Relaxed point defects in Zn3Ta2O8 (C2/c)

Each is one defect in a periodic cell, named by the atoms that it adds and removes. Nearby atoms may have rearranged, and its site needn't be the most stable one. Unless it was free, the lattice is the bulk crystal's, which may come from another functional.

Zn in place of one O atom (O63Ta16Zn25, charge -1, atomic moments summing to 0.7 μB), loosely relaxed in r2SCAN:
104
Lattice="-4.6877 0 -8.5331 8.8657 -8.4105 -0.0038 -8.8657 -8.4105 0.0038" pbc="T T T"
Zn -6.075 -12.425 -8.503
Zn -7.667 -8.529 -8.495
Zn -10.553 -8.159 -8.47
Zn -6.154 -4.004 -8.473
Zn -3.372 -4.35 -8.413
O -0.161 -7.256 -7.806
O -4.772 -15.936 -7.664
O -0.324 -11.747 -7.672
O -4.554 -11.511 -7.73
O -9.012 -7.242 -7.715
O -4.628 -3.022 -7.736
O -9.178 -11.729 -7.636
O -4.781 -7.591 -7.613
O -7.051 -13.645 -7.352
Ta -4.518 -9.635 -7.447
Ta -8.925 -5.37 -7.44
Ta -0.08 -5.396 -7.448
Ta -4.512 -1.141 -7.44
O -2.165 -13.749 -7.325
O -6.638 -9.584 -7.28
O -2.618 -9.468 -7.322
O 2.242 -9.516 -7.317
O -11.473 -9.434 -7.301
O -2.182 -5.326 -7.296
O -7.038 -5.224 -7.244
Zn -1.306 -10.614 -6.437
Zn -5.719 -6.415 -6.394
Zn 3.112 -6.371 -6.416
Zn -1.297 -2.191 -6.388
O -4.38 -13.642 -5.607
O -0.4 -13.721 -5.494
O -8.849 -9.454 -5.499
O -4.849 -9.538 -5.495
O 4.02 -9.516 -5.509
O -0.021 -9.45 -5.532
O -0.408 -5.335 -5.516
O -4.403 -5.232 -5.527
Ta -2.518 -13.834 -5.366
Ta 1.88 -9.561 -5.351
Ta -6.948 -9.668 -5.321
O 2.12 -7.537 -5.253
Ta -2.503 -5.41 -5.334
O -2.252 -11.764 -5.183
O -6.695 -7.551 -5.154
O -2.269 -3.35 -5.167
O -2.454 -15.699 -5.056
O -6.847 -11.495 -5.051
O -2.466 -7.279 -5.055
O 1.986 -11.442 -5.041
Zn -0.949 -8.253 -4.301
Zn -9.785 -8.227 -4.326
Zn -5.344 -3.996 -4.345
Zn 0.675 -12.753 -4.216
Zn -5.461 -12.707 -4.249
Zn -3.79 -8.579 -4.232
Zn 5.087 -8.625 -4.166
Zn 0.883 -4.719 -4.132
O -2.273 -9.556 -3.509
O -6.662 -5.319 -3.498
O -2.201 -1.156 -3.489
O -2.454 -13.475 -3.388
O -6.851 -9.255 -3.358
O 1.964 -9.189 -3.406
O -2.401 -5.066 -3.37
Ta 2.191 -7.054 -3.269
Ta -2.191 -11.423 -3.231
Ta -6.589 -7.189 -3.205
Ta -2.074 -3.026 -3.193
O 4.133 -7.379 -3.067
O -8.714 -7.26 -3.056
O -0.196 -3.228 -3.072
O -4.251 -3.074 -3.062
O -4.289 -11.482 -3.016
O -0.29 -11.547 -3.029
O -4.697 -7.342 -3.033
O 0.076 -7.26 -3.038
Zn -3.47 -14.623 -2.166
Zn -7.834 -10.405 -2.144
Zn 1.024 -10.337 -2.145
Zn -3.355 -6.222 -2.121
Zn 2.459 -4.923 -2.04
O 2.352 -11.544 -1.275
O 6.774 -7.33 -1.273
O -2.478 -3.066 -1.258
O -2.478 -11.463 -1.227
O 1.817 -7.49 -1.218
O -2.091 -7.396 -1.237
O -6.939 -7.259 -1.244
O 2.402 -3.099 -1.202
Ta -0.196 -15.604 -1.118
Ta 4.252 -11.417 -1.14
Ta -0.158 -7.239 -1.069
Ta -4.493 -11.295 -1.048
O -0.06 -9.336 -0.866
O -4.329 -5.051 -0.901
O 4.463 -5.011 -0.914
O 0.068 -0.838 -0.909
O -0.088 -13.737 -0.817
O 4.368 -9.559 -0.812
O -4.524 -9.449 -0.761
O -0.179 -5.373 -0.679
Zn 1.442 -12.787 -0.06
Zn 5.866 -8.571 -0.066
Zn 3.03 -8.271 -0.007

Zn in place of one O atom (O63Ta16Zn25, charge -3, atomic moments summing to 0.8 μB), loosely relaxed in r2SCAN:
104
Lattice="-4.6877 0 -8.5331 8.8657 -8.4105 -0.0038 -8.8657 -8.4105 0.0038" pbc="T T T"
Zn -6.038 -12.52 -8.474
Zn -7.66 -8.554 -8.514
Zn -10.554 -8.187 -8.46
Zn -1.65 -8.245 -8.531
Zn -6.131 -4.025 -8.499
Zn -3.321 -4.307 -8.415
O -0.182 -7.226 -7.782
O -4.729 -15.962 -7.667
O -0.295 -11.769 -7.662
O -4.527 -11.523 -7.745
O -8.997 -7.27 -7.708
O -4.633 -3.037 -7.733
O -9.175 -11.718 -7.609
O -4.764 -7.596 -7.621
Ta -4.51 -9.652 -7.465
Ta -0.051 -5.341 -7.477
Ta -4.517 -1.149 -7.453
O -2.113 -13.748 -7.35
Ta -8.91 -5.399 -7.444
O -7.024 -13.686 -7.288
O -6.623 -9.585 -7.286
O -2.611 -9.472 -7.333
O 2.247 -9.507 -7.33
O -11.474 -9.446 -7.275
O -2.191 -5.35 -7.304
O -7.013 -5.246 -7.269
Zn -1.304 -10.631 -6.437
Zn -5.708 -6.435 -6.395
Zn 3.142 -6.433 -6.408
Zn -1.281 -2.202 -6.385
O -4.333 -13.642 -5.759
O -0.01 -9.451 -5.576
O -0.373 -13.766 -5.5
O -8.832 -9.459 -5.487
O -4.833 -9.535 -5.514
O 4.015 -9.54 -5.514
O -0.439 -5.295 -5.517
O -4.407 -5.244 -5.518
Ta -2.499 -13.783 -5.368
Ta 1.888 -9.589 -5.351
Ta -2.495 -5.418 -5.352
Ta -6.929 -9.695 -5.323
O -2.22 -11.771 -5.191
O -6.682 -7.563 -5.158
O 2.123 -7.565 -5.244
O -2.312 -3.344 -5.175
O -2.455 -15.676 -5.071
O -6.793 -11.511 -5.067
O 1.986 -11.477 -5.066
O -2.449 -7.286 -5.073
Zn -9.773 -8.184 -4.361
Zn -5.515 -12.859 -4.326
Zn -3.772 -8.589 -4.253
Zn -0.931 -8.282 -4.318
Zn -5.351 -4.016 -4.334
Zn 0.652 -12.762 -4.2
Zn 5.13 -8.63 -4.213
Zn 0.766 -4.806 -4.062
O -2.257 -9.534 -3.51
O -6.663 -5.33 -3.495
O -2.169 -1.149 -3.523
O -2.574 -13.477 -3.403
O -6.82 -9.269 -3.369
O 1.9 -9.231 -3.421
O -2.388 -5.072 -3.377
Ta 2.23 -7.063 -3.266
Ta -2.296 -11.401 -3.153
Ta -6.572 -7.201 -3.202
Ta -2.101 -3.011 -3.21
O -4.364 -11.504 -3.11
O -8.684 -7.274 -3.069
O -4.67 -7.339 -3.065
O -0.234 -3.178 -3.079
O -4.267 -3.073 -3.054
O -0.322 -11.591 -3.041
O 4.089 -7.699 -2.955
O 0.078 -7.294 -3.041
Zn 4.662 -5.88 -2.608
Zn -7.795 -10.431 -2.161
Zn 0.968 -10.398 -2.167
Zn 2.302 -4.875 -2.153
Zn -3.342 -6.231 -2.131
O 2.36 -11.552 -1.274
O -6.887 -7.28 -1.261
O -2.48 -3.078 -1.263
O -2.39 -11.503 -1.161
O 1.819 -7.485 -1.214
O -2.081 -7.389 -1.225
O 6.83 -7.402 -1.244
O 2.395 -3.145 -1.212
Ta -0.218 -15.635 -1.136
Ta 4.259 -11.422 -1.117
Ta -4.413 -11.276 -1.124
Ta -0.14 -7.241 -1.078
O -0.054 -9.34 -0.875
O -4.319 -5.068 -0.906
O 4.587 -4.957 -0.867
O 0.123 -0.865 -0.915
O -0.05 -13.768 -0.815
O -4.531 -9.433 -0.772
O 4.365 -9.586 -0.74
O -0.138 -5.372 -0.687
Zn 1.468 -12.82 -0.07
Zn 5.84 -8.512 -0.057

Zn in place of one Ta atom (O64Ta15Zn25, charge -3), loosely relaxed in r2SCAN:
104
Lattice="-4.6877 0 -8.5331 8.8657 -8.4105 -0.0038 -8.8657 -8.4105 0.0038" pbc="T T T"
Zn -6.097 -12.398 -8.486
Zn -10.551 -8.231 -8.49
Zn -6.099 -4.011 -8.475
O -0.137 -7.257 -7.766
O -4.525 -3.089 -7.787
O -0.351 -11.783 -7.652
O -4.578 -11.451 -7.75
O -9.035 -7.278 -7.716
O -4.701 -15.958 -7.641
O -9.178 -11.741 -7.624
O -4.837 -7.578 -7.626
Ta -4.514 -9.552 -7.468
Ta -8.947 -5.411 -7.442
Ta -0.041 -5.392 -7.443
Ta -4.528 -1.228 -7.443
O -2.194 -13.743 -7.294
O -7.018 -13.636 -7.297
O -6.652 -9.613 -7.277
O 2.295 -9.569 -7.347
O -11.471 -9.449 -7.294
O -2.613 -9.448 -7.33
O -2.179 -5.307 -7.324
O -7.058 -5.228 -7.282
Zn -1.308 -10.605 -6.434
Zn -5.759 -6.419 -6.415
Zn 3.167 -6.401 -6.376
Zn -1.308 -2.194 -6.396
O -0.009 -9.451 -5.57
O -0.403 -13.738 -5.495
O -4.411 -13.622 -5.506
O 4.055 -9.605 -5.503
O -8.857 -9.46 -5.477
O -4.856 -9.523 -5.498
O -0.43 -5.325 -5.507
O -4.443 -5.235 -5.533
Ta -2.551 -5.403 -5.391
Ta -2.533 -13.821 -5.329
Ta -6.956 -9.68 -5.325
Ta 1.906 -9.484 -5.29
O 2.17 -7.581 -5.305
O -2.244 -11.756 -5.167
O -6.725 -7.553 -5.158
O -2.291 -3.352 -5.174
O -2.433 -15.681 -5.068
O 1.991 -11.457 -5.146
O -2.482 -7.274 -5.108
O -6.893 -11.511 -5.025
Zn -0.911 -8.22 -4.377
Zn -5.361 -3.938 -4.383
Zn 0.708 -12.7 -4.304
Zn -9.795 -8.222 -4.298
Zn -5.422 -12.566 -4.161
Zn -3.769 -8.583 -4.234
Zn 5.039 -8.612 -4.166
Zn 0.665 -4.615 -4.087
O -2.24 -9.546 -3.526
O -6.668 -5.316 -3.513
O -2.21 -1.162 -3.512
O -2.427 -13.46 -3.366
O -6.837 -9.263 -3.361
O 1.959 -9.322 -3.392
O -2.445 -5.07 -3.405
O 2.197 -5.269 -3.275
Ta -2.162 -11.409 -3.194
Ta -6.596 -7.179 -3.21
Ta -2.149 -3.02 -3.196
O -0.029 -7.213 -3.068
Zn 2.356 -7.19 -3.141
O -0.27 -11.583 -3.027
O -4.271 -11.462 -3.027
O -8.705 -7.277 -3.026
O -4.696 -7.347 -3.049
O -0.267 -3.184 -3.034
O -4.283 -3.075 -3.042
O 4.264 -7.485 -2.922
Zn -3.456 -14.65 -2.152
Zn -7.822 -10.422 -2.145
Zn 1.03 -10.386 -2.126
Zn -3.334 -6.241 -2.115
O 2.35 -11.574 -1.237
O -2.481 -11.454 -1.234
O -2.092 -7.369 -1.172
O -6.904 -7.258 -1.245
O 6.818 -7.34 -1.198
Ta -0.099 -7.189 -1.19
O -2.501 -3.095 -1.244
O 2.372 -3.117 -1.212
Ta -0.165 -15.612 -1.063
Ta -4.602 -11.399 -1.075
Ta 4.247 -11.435 -1.098
O 1.826 -7.26 -1.081
O 0.001 -9.287 -0.903
O -4.355 -5.077 -0.897
O 4.551 -5.022 -0.877
O 0.094 -0.849 -0.907
O -0.089 -13.736 -0.772
O -4.521 -9.53 -0.764
O -0.175 -5.311 -0.805
O 4.362 -9.588 -0.732
Zn 1.436 -4.472 -0.16
Zn 3.044 -8.225 -0.056
Zn 1.411 -12.759 0
Zn -2.977 -8.582 -0.008
Zn 5.879 -8.584 -0.018

Ta in place of one O atom (O63Ta17Zn24, charge +1), loosely relaxed in r2SCAN:
104
Lattice="-4.6877 0 -8.5331 8.8657 -8.4105 -0.0038 -8.8657 -8.4105 0.0038" pbc="T T T"
Zn -6.039 -12.427 -8.482
Zn -7.66 -8.497 -8.502
Zn -10.578 -8.228 -8.458
O -4.522 -11.496 -7.756
Zn -2.949 -3.514 -7.757
O -0.301 -11.769 -7.663
O -9.049 -7.282 -7.718
O -0.175 -7.28 -7.714
O -4.753 -2.988 -7.687
O -4.727 -15.908 -7.648
O -9.237 -11.779 -7.641
O -4.764 -7.617 -7.621
Ta -8.906 -5.399 -7.457
O -11.494 -9.609 -7.352
Ta -4.413 -9.629 -7.419
O -2.549 -9.428 -7.37
Ta -0.016 -5.455 -7.41
O -7.007 -5.289 -7.356
O -2.23 -5.324 -7.391
Ta -4.608 -1.087 -7.438
O -2.184 -13.754 -7.315
O -7.017 -13.672 -7.339
O -6.613 -9.578 -7.294
O 2.228 -9.433 -7.282
Zn -1.278 -10.598 -6.465
Zn -5.729 -6.434 -6.411
Zn -10.053 -10.545 -6.31
Zn 3.124 -6.45 -6.339
O -4.447 -13.651 -5.482
O -0.407 -13.733 -5.515
O -4.808 -9.615 -5.479
O 0.009 -9.497 -5.496
O 4.026 -9.511 -5.505
O -8.797 -9.405 -5.486
O -0.418 -5.372 -5.511
O -4.415 -5.255 -5.533
Ta -2.542 -13.823 -5.39
Ta -6.904 -9.644 -5.346
Ta 1.9 -9.544 -5.296
Ta -2.545 -5.491 -5.346
O -2.276 -3.381 -5.258
O -2.251 -11.755 -5.174
O -6.655 -7.596 -5.157
O -2.427 -15.689 -5.131
O 1.99 -11.447 -5.07
O 2.121 -7.52 -5.108
O -2.482 -7.343 -5.087
O -6.901 -11.535 -5.046
Zn -5.366 -4.002 -4.35
Zn 0.699 -12.773 -4.276
Zn -5.376 -12.457 -4.274
Zn -0.968 -8.314 -4.325
Zn -9.769 -8.173 -4.338
Zn -3.789 -8.65 -4.165
Zn 5.128 -8.58 -4.248
Zn 0.669 -4.424 -4.22
O -2.189 -1.156 -3.567
O -6.656 -5.357 -3.524
O -2.462 -13.493 -3.393
O -2.271 -9.594 -3.428
O -6.84 -9.293 -3.357
O -2.402 -5.098 -3.437
O 2.073 -9.365 -3.321
Ta -2.154 -11.472 -3.22
Ta -6.584 -7.214 -3.183
O 2.138 -5.267 -3.169
Ta -2.172 -3.011 -3.233
O 4.206 -7.386 -3.107
O -4.244 -3.106 -3.07
O -0.279 -11.615 -3.019
O -4.312 -11.479 -3.012
O 0.137 -7.499 -3.023
O -4.692 -7.375 -3.03
O -8.705 -7.258 -3.049
Ta 2.249 -7.337 -2.987
O -0.272 -3.195 -3.041
Zn -3.438 -14.651 -2.16
Zn 1.055 -10.492 -2.129
Zn -7.846 -10.424 -2.125
Zn -3.408 -6.188 -2.146
O 2.39 -11.625 -1.269
O -2.459 -3.137 -1.285
O -2.551 -11.616 -1.218
O -6.934 -7.288 -1.235
O -2.095 -7.268 -1.229
O 6.767 -7.339 -1.22
O 2.354 -3.21 -1.176
Ta -0.203 -15.601 -1.126
Ta 4.275 -11.426 -1.105
Ta -4.543 -11.33 -1.072
Ta -0.168 -7.335 -1.089
Ta 2.114 -5.533 -1.125
O 0.118 -9.315 -0.889
O -4.367 -5.076 -0.894
O 4.266 -5.144 -0.912
O 0.053 -0.834 -0.905
O -0.094 -13.742 -0.831
O 4.334 -9.566 -0.82
O -4.508 -9.504 -0.771
O 0.109 -5.399 -0.748
Zn 2.917 -8.089 -0.292
Zn 1.457 -12.841 -0.087
Zn -1.311 -4.137 -0.074
Zn 5.789 -8.575 -0.04

Ta in place of one O atom (O63Ta17Zn24, charge +3), loosely relaxed in r2SCAN:
104
Lattice="-4.6877 0 -8.5331 8.8657 -8.4105 -0.0038 -8.8657 -8.4105 0.0038" pbc="T T T"
Zn -6.066 -12.407 -8.492
Zn -7.701 -8.564 -8.457
Zn -10.569 -8.165 -8.487
Zn -3.455 -4.072 -7.926
Zn -6.745 -3.32 -7.859
O -4.532 -11.489 -7.761
O -4.791 -15.936 -7.658
O -9.14 -11.822 -7.677
O -0.181 -11.702 -7.665
O -9.015 -7.281 -7.72
O -0.16 -7.28 -7.739
O -4.788 -7.591 -7.608
O -4.842 -2.945 -7.646
Ta -8.944 -5.412 -7.463
Ta -4.454 -1.061 -7.451
Ta -4.443 -9.648 -7.375
O 2.17 -9.588 -7.38
O -2.575 -9.409 -7.356
Ta -0.01 -5.46 -7.35
O -2.154 -5.34 -7.352
O -7.012 -13.656 -7.339
O -2.173 -13.717 -7.316
O -6.592 -9.583 -7.286
O -11.434 -9.518 -7.322
O -7.048 -5.211 -7.305
Zn -1.297 -10.6 -6.481
Zn -5.767 -6.376 -6.406
Zn 3.137 -6.401 -6.395
Zn -1.232 -2.249 -6.387
O -4.372 -5.224 -5.597
O -4.429 -13.661 -5.508
O -0.429 -13.734 -5.514
O -4.801 -9.621 -5.46
O -8.827 -9.463 -5.535
O -0.019 -9.475 -5.48
O 3.982 -9.44 -5.535
O -0.361 -5.417 -5.454
Ta -2.526 -13.829 -5.37
Ta 1.86 -9.622 -5.425
Ta -6.946 -9.636 -5.331
Ta -2.501 -5.436 -5.293
O -2.272 -11.733 -5.177
O 1.991 -11.51 -5.22
O -6.654 -7.592 -5.171
O 2.076 -7.53 -5.216
O -2.192 -3.4 -5.159
O -2.453 -15.695 -5.084
O -6.889 -11.522 -5.039
O -2.429 -7.297 -5.008
Zn -5.305 -12.384 -4.361
Zn -9.76 -8.217 -4.367
Zn -5.336 -4.001 -4.382
Zn 0.685 -12.815 -4.257
Zn -0.922 -8.268 -4.26
Zn 5.162 -8.656 -4.242
Zn -3.757 -8.619 -4.182
Zn 0.721 -4.407 -4.197
O -6.624 -5.342 -3.563
O -2.164 -1.166 -3.523
O -2.445 -13.474 -3.399
O -2.234 -9.547 -3.397
O 2.044 -9.418 -3.419
O -6.844 -9.278 -3.358
O -2.417 -5.084 -3.359
O 2.255 -5.353 -3.306
Ta -2.163 -11.429 -3.23
Ta 2.323 -7.457 -3.231
Ta -6.568 -7.204 -3.199
O -0.277 -11.607 -3.051
O -8.701 -7.255 -3.08
O -4.258 -3.079 -3.085
Ta -2.106 -3.015 -3.133
O -4.305 -11.463 -3.009
O -4.68 -7.369 -3.018
O 4.204 -7.427 -3.042
O -0.222 -3.233 -2.975
O 0.247 -7.428 -2.933
Zn -3.316 -14.675 -2.193
Zn -7.774 -10.458 -2.108
Zn 1.024 -10.493 -2.135
Zn -3.429 -6.177 -2.102
O 2.331 -11.621 -1.262
O 6.78 -7.412 -1.261
Ta 2.394 -5.582 -1.293
Ta -0.193 -15.621 -1.162
O -2.556 -11.58 -1.229
Ta 4.211 -11.401 -1.164
O -2.084 -7.294 -1.162
O -6.933 -7.233 -1.247
O 2.362 -3.326 -1.161
O -2.53 -3.02 -1.235
Ta -4.55 -11.316 -1.057
Ta -0.224 -7.37 -1.024
O 4.323 -5.205 -0.964
O 0.102 -9.289 -0.897
O -4.413 -5.045 -0.889
O 0.138 -0.836 -0.906
O -0.136 -13.764 -0.823
O -4.553 -9.488 -0.778
O 4.23 -9.54 -0.839
O 0.535 -5.542 -0.811
Zn 2.867 -8.111 -0.209
Zn 1.418 -12.869 -0.092
Zn 5.75 -8.587 -0.097

Ta in place of one O atom (O63Ta17Zn24, charge +5), loosely relaxed in r2SCAN:
104
Lattice="-4.6877 0 -8.5331 8.8657 -8.4105 -0.0038 -8.8657 -8.4105 0.0038" pbc="T T T"
Zn 1.075 -8.595 -8.497
Zn -6.128 -12.472 -8.365
Zn -1.746 -8.127 -8.43
O -9.204 -7.219 -7.757
O -4.514 -3.169 -7.759
O -4.614 -11.457 -7.692
O -4.801 -7.535 -7.664
O -9.134 -11.852 -7.557
O -0.393 -11.706 -7.617
Ta -11.081 -7.465 -7.572
O -0.176 -7.327 -7.613
Ta -8.844 -5.198 -7.469
O -2.278 -13.85 -7.396
Ta -4.545 -9.575 -7.437
O -6.996 -5.215 -7.366
Ta -4.61 -1.373 -7.384
O 2.302 -9.471 -7.309
O -2.666 -9.398 -7.253
O -11.488 -9.333 -7.287
Ta 0.03 -5.482 -7.282
O -2.171 -5.371 -7.257
O -6.953 -13.798 -7.216
O -6.667 -9.533 -7.222
Zn -5.408 -15.092 -6.606
Zn -5.659 -6.338 -6.451
Zn -1.364 -10.525 -6.383
Zn -1.216 -2.206 -6.409
O -2.239 -15.642 -5.57
O -0.421 -13.636 -5.569
O -4.381 -13.712 -5.5
O 4.022 -9.668 -5.478
O -4.905 -9.457 -5.456
O -0.042 -9.413 -5.484
O -4.458 -5.179 -5.468
O -8.85 -9.391 -5.449
O -0.422 -5.359 -5.391
Ta -2.557 -5.331 -5.355
Ta -6.959 -9.643 -5.298
Ta 1.835 -9.531 -5.326
Ta -2.526 -13.682 -5.222
O 1.949 -11.425 -5.158
O 2.27 -7.552 -5.177
O -6.759 -7.422 -5.16
O -2.246 -3.287 -5.156
O -2.3 -11.733 -5.135
O -6.906 -11.477 -5.006
O -2.51 -7.188 -4.955
Zn -5.333 -3.826 -4.402
Zn 0.64 -12.614 -4.31
Zn -5.362 -12.479 -4.342
Zn -3.78 -8.496 -4.271
Zn -9.912 -8.23 -4.297
Zn -0.977 -8.164 -4.313
Zn 0.677 -4.415 -4.142
Zn 4.71 -9.161 -3.735
O -2.313 -9.5 -3.412
O 2.035 -9.284 -3.381
Ta -6.759 -6.973 -3.356
O 2.233 -5.319 -3.422
O -6.696 -5.149 -3.45
O -2.25 -1.063 -3.438
O -2.399 -13.604 -3.344
O -6.818 -9.223 -3.252
O -2.528 -4.943 -3.34
Ta 2.275 -7.179 -3.19
Ta -2.114 -2.968 -3.177
Ta -2.196 -11.334 -3.108
O 0.167 -7.299 -3.057
O -4.333 -2.804 -3.076
O -4.272 -11.593 -2.986
O -0.31 -11.534 -3.034
O 4.163 -7.46 -2.994
O -8.703 -7.267 -2.981
O -0.248 -3.13 -2.992
O -4.847 -7.362 -2.944
Zn 0.996 -10.363 -2.131
Zn 5.42 -6.299 -2.095
Zn -3.422 -6.16 -2.137
Zn 0.993 -2.024 -2.028
Zn -5.524 -8.863 -1.807
O -2.475 -11.567 -1.195
O 2.318 -11.526 -1.244
O -2.153 -7.336 -1.21
O 1.896 -7.269 -1.239
O 2.382 -3.149 -1.194
O -2.543 -3.036 -1.242
Ta 4.197 -11.347 -1.122
O 6.766 -7.38 -1.125
Ta -0.224 -7.229 -1.123
Ta -0.257 -15.638 -1.046
Ta -4.58 -11.652 -1.01
O -6.859 -7.368 -0.983
O 0.007 -9.265 -0.877
O -0.088 -5.35 -0.866
O -4.399 -4.997 -0.892
O 4.524 -5.18 -0.796
O 0.053 -0.814 -0.77
O -0.092 -13.807 -0.717
O 4.259 -9.511 -0.748
O -4.416 -9.721 -0.643
Zn 1.356 -12.685 -0.055
Zn 1.501 -4.546 -0.11
Zn -1.361 -4.054 -0.134
Zn -2.998 -8.601 -0.009

Ta in place of one O atom (O63Ta17Zn24, charge +7), loosely relaxed in r2SCAN:
104
Lattice="-4.6877 0 -8.5331 8.8657 -8.4105 -0.0038 -8.8657 -8.4105 0.0038" pbc="T T T"
Zn -1.693 -8.173 -8.502
Zn -3.233 -12.375 -8.324
Zn -6.609 -11.793 -7.857
O -9.289 -7.195 -7.815
O -4.445 -15.806 -7.729
O -4.696 -11.421 -7.672
O -4.866 -7.536 -7.664
O -0.129 -7.34 -7.67
O -4.539 -3.2 -7.667
O -9.007 -11.797 -7.581
O -0.429 -11.712 -7.649
Ta -11.169 -7.404 -7.603
Ta -8.857 -5.206 -7.51
O -2.341 -13.806 -7.436
Ta -4.5 -9.496 -7.449
O -11.477 -9.322 -7.365
O -7.02 -5.212 -7.384
O -6.703 -9.667 -7.28
O -2.628 -9.433 -7.303
O 2.387 -9.382 -7.314
Ta -0.026 -5.498 -7.339
O -2.125 -5.3 -7.289
Ta -4.551 -1.421 -7.29
O -6.999 -13.631 -7.25
Zn -10.054 -10.615 -6.449
Zn -1.312 -10.514 -6.367
Zn 3.185 -6.36 -6.402
Zn -5.701 -6.323 -6.441
O -2.279 -15.617 -5.634
O -0.446 -13.634 -5.603
O -4.369 -13.641 -5.483
O -8.851 -9.368 -5.491
O -4.923 -9.39 -5.5
O -0.017 -9.368 -5.506
O -4.464 -5.179 -5.502
O 4.082 -9.682 -5.441
O -0.432 -5.405 -5.434
Ta -2.569 -5.317 -5.371
Ta -6.969 -9.605 -5.306
Ta 1.847 -9.493 -5.343
Ta -2.507 -13.638 -5.197
O 1.955 -11.386 -5.217
O 2.271 -7.523 -5.157
O -6.796 -7.429 -5.167
O -2.243 -3.266 -5.199
O -2.289 -11.705 -5.144
O -6.9 -11.452 -5.023
O -2.507 -7.184 -5.039
Zn -5.334 -3.802 -4.456
Zn 0.641 -12.574 -4.383
Zn -9.951 -8.214 -4.377
Zn -0.957 -8.1 -4.356
Zn -5.353 -12.424 -4.302
Zn -3.754 -8.478 -4.307
Zn 0.691 -4.48 -4.222
Zn 4.698 -9.168 -3.631
O -6.708 -5.114 -3.504
O -2.284 -9.46 -3.44
O 2.068 -9.264 -3.392
Ta -6.759 -6.921 -3.358
O 2.255 -5.315 -3.45
O -2.533 -4.947 -3.384
O -2.228 -1.052 -3.434
O -2.379 -13.562 -3.335
O -6.816 -9.231 -3.274
Ta -2.101 -2.967 -3.215
O -0.287 -11.529 -3.06
Ta -2.166 -11.283 -3.086
O 0.176 -7.282 -3.058
Ta 2.298 -7.167 -3.139
O -0.245 -3.196 -3.082
O -4.335 -2.81 -3.106
O -4.259 -11.526 -2.998
O 4.188 -7.432 -2.957
O -4.847 -7.337 -3.001
O -8.738 -7.248 -3.017
Zn 1 -10.35 -2.158
Zn -3.417 -6.157 -2.166
Zn 1.098 -2.196 -2.198
Zn -3.381 -14.69 -2.077
Zn -5.46 -8.874 -1.913
O 2.31 -11.516 -1.252
O -2.537 -3.037 -1.279
O -2.478 -11.476 -1.194
Ta 4.208 -11.364 -1.161
O -2.181 -7.342 -1.212
Ta -0.263 -7.219 -1.15
O 1.891 -7.238 -1.213
O 2.385 -3.198 -1.188
Ta -0.181 -16.089 -1.141
O -6.93 -7.316 -1.129
O 6.869 -7.318 -1.116
Ta -4.576 -11.634 -1.043
O 0.032 -9.242 -0.889
O -0.124 -5.345 -0.861
O -4.397 -4.99 -0.932
O -0.005 -1.079 -0.909
O 4.317 -9.513 -0.802
O 4.512 -5.16 -0.834
O -4.474 -9.699 -0.637
Zn 1.466 -4.57 -0.119
Zn -1.378 -4.024 -0.124
Zn -3.046 -8.588 -0.001
Zn 5.813 -8.603 -0.007
